Relaxed structures: Fm-3m VN(100) on F-43m YPtSb(100)

5 cells of VN(100) on 2 of YPtSb(100), with [031] along [001]; the film is strained by +1.3% and +1.3% in the plane and −0.5% along its normal. The learned potential PET-MAD placed the film on the substrate, for up to three pairs of terminations. DFT then relaxed up to 6 Å on each side of the interface, with the rest of the substrate held and the rest of the film rigid, and the same atoms of each slab alone.

The interface (30 N, 14 Pt, 14 Sb, 30 V and 14 Y atoms), relaxed in r2SCAN+rVV10:
102
Lattice="4.6425 4.6425 0 -4.6425 4.6425 0 0 0 48" pbc="T T F"
Pt 0.003 2.327 6.952
Sb -2.248 6.967 8.039
Sb 2.256 6.968 8.034
Y 0.005 4.763 8.094
Y 0.004 9.173 8.093
Pt -2.323 4.646 9.716
Pt 2.321 4.645 9.717
Y -2.32 2.324 11.359
Y 2.325 2.325 11.361
Sb -4.639 4.644 11.357
Sb 0.003 4.645 11.357
Pt 0 2.321 12.984
Pt 0 6.964 12.984
Y 0 0 14.625
Sb -2.321 2.321 14.625
Sb 2.321 2.321 14.625
Y 0 4.643 14.625
Pt -2.321 4.643 16.267
Pt 2.321 4.643 16.267
Sb 0 0 17.908
Y -2.321 2.321 17.908
Y 2.321 2.321 17.908
Sb 0 4.643 17.908
Pt 0 2.321 19.549
Pt 0 6.964 19.549
Y 0 0 21.191
Sb -2.321 2.321 21.191
Sb 2.321 2.321 21.191
Y 0 4.643 21.191
Pt -2.321 4.643 22.832
Pt 2.321 4.643 22.832
Y -2.316 6.958 24.445
Y 2.311 6.966 24.45
Sb 0.005 4.643 24.523
Sb 4.633 4.642 24.495
Pt -0.026 2.325 26.111
Pt 0.028 6.949 26.144
Sb -2.329 6.928 27.587
Sb -2.322 2.432 27.665
Y 4.405 4.674 27.828
Y 0.298 4.569 28.035
Pt -2.326 4.711 29.024
N 0.547 4.267 30.554
N -1.214 7.977 30.62
N -0.338 1.433 30.725
V 1.722 2.488 30.85
V -1.326 3.047 30.922
V 2.41 5.137 30.94
N 1.513 7.002 30.871
V -4.239 4.284 30.979
N -2.185 5.253 30.979
V -0.267 6.144 30.99
V 0.63 4.287 32.656
V -0.287 1.427 32.817
N 1.475 2.432 32.827
N -1.258 3.313 32.818
V -1.31 7.928 32.792
N -4.072 4.185 32.895
N 2.485 5.149 32.886
N -0.374 6.073 32.886
V 1.501 6.914 32.911
V -2.324 5.197 32.951
N 0.61 4.145 34.825
N -0.44 1.424 34.862
V 1.467 2.197 34.918
V -4.016 4.427 34.944
N -2.093 5.119 34.916
V 2.207 5.222 34.935
N 1.545 7.139 34.915
N -1.279 7.925 34.904
V -1.102 3.262 34.96
V -0.176 6.07 34.953
V -0.356 1.453 36.907
N 1.501 2.382 36.907
N -1.284 3.31 36.907
N -4.07 4.239 36.907
V 0.573 4.239 36.907
V -2.213 5.167 36.907
N 2.429 5.167 36.907
N -0.356 6.096 36.907
V 1.501 7.024 36.907
V -1.285 7.953 36.907
N -0.346 1.457 38.932
N 0.583 4.242 38.932
N -2.203 5.171 38.932
N 1.511 7.028 38.932
N -1.274 7.956 38.932
V 1.509 2.386 39.023
V -1.276 3.314 39.023
V -4.062 4.243 39.023
V 2.438 5.171 39.023
V -0.348 6.1 39.023
V -0.355 1.452 40.824
V 0.574 4.238 40.824
V -2.212 5.166 40.824
V 1.502 7.023 40.824
V -1.283 7.952 40.824
N 1.508 2.383 41.058
N -1.277 3.311 41.058
N -4.063 4.24 41.058
N 2.437 5.168 41.058
N -0.349 6.097 41.058

The strained slab of Fm-3m VN(100) alone (30 N and 30 V atoms), relaxed in r2SCAN+rVV10:
60
Lattice="4.6425 4.6425 0 -4.6425 4.6425 0 0 0 24" pbc="T T F"
N -2.247 5.063 6.818
N 1.415 6.911 6.774
N -1.302 7.898 6.828
N -0.389 1.355 6.926
N 0.531 4.117 6.907
V 1.539 2.312 7.109
V -1.394 3.152 7.112
V -4.012 4.093 7.094
V 2.378 5.196 7.084
V -0.501 6.016 7.065
V 0.649 4.138 8.916
V -2.21 5.21 8.914
V 1.612 6.868 8.862
V -1.391 7.677 8.854
V -0.566 1.417 8.993
N 1.369 2.249 9.034
N -1.294 3.319 9.01
N -4.083 4.103 8.952
N 2.443 4.971 9.015
N -0.287 5.972 8.96
N -0.393 1.341 11.043
N 0.42 4.151 11.011
N -2.234 5.146 10.998
N 1.491 6.813 10.962
N -1.237 7.844 10.968
V 1.484 2.452 11.086
V -1.517 3.236 11.05
V -3.951 4.065 11.064
V 2.316 4.829 11.099
V -0.338 6.096 11.076
V -0.405 1.348 13.032
N 1.452 2.276 13.032
N -1.333 3.205 13.032
N -4.119 4.133 13.032
V 0.524 4.133 13.032
V -2.262 5.062 13.032
N 2.381 5.062 13.032
N -0.405 5.99 13.032
V 1.452 6.919 13.032
V -1.333 7.847 13.032
N -0.395 1.351 15.058
V 1.46 2.28 15.149
V -1.325 3.209 15.149
V -4.111 4.137 15.149
N 0.534 4.137 15.058
N -2.252 5.065 15.058
V 2.389 5.066 15.149
V -0.396 5.994 15.149
N 1.463 6.922 15.058
N -1.323 7.851 15.058
V -0.404 1.347 16.95
V 0.525 4.132 16.95
V -2.261 5.061 16.95
V 1.454 6.918 16.95
V -1.332 7.846 16.95
N 1.46 2.277 17.183
N -1.326 3.206 17.183
N -4.111 4.134 17.183
N 2.388 5.063 17.183
N -0.397 5.991 17.183
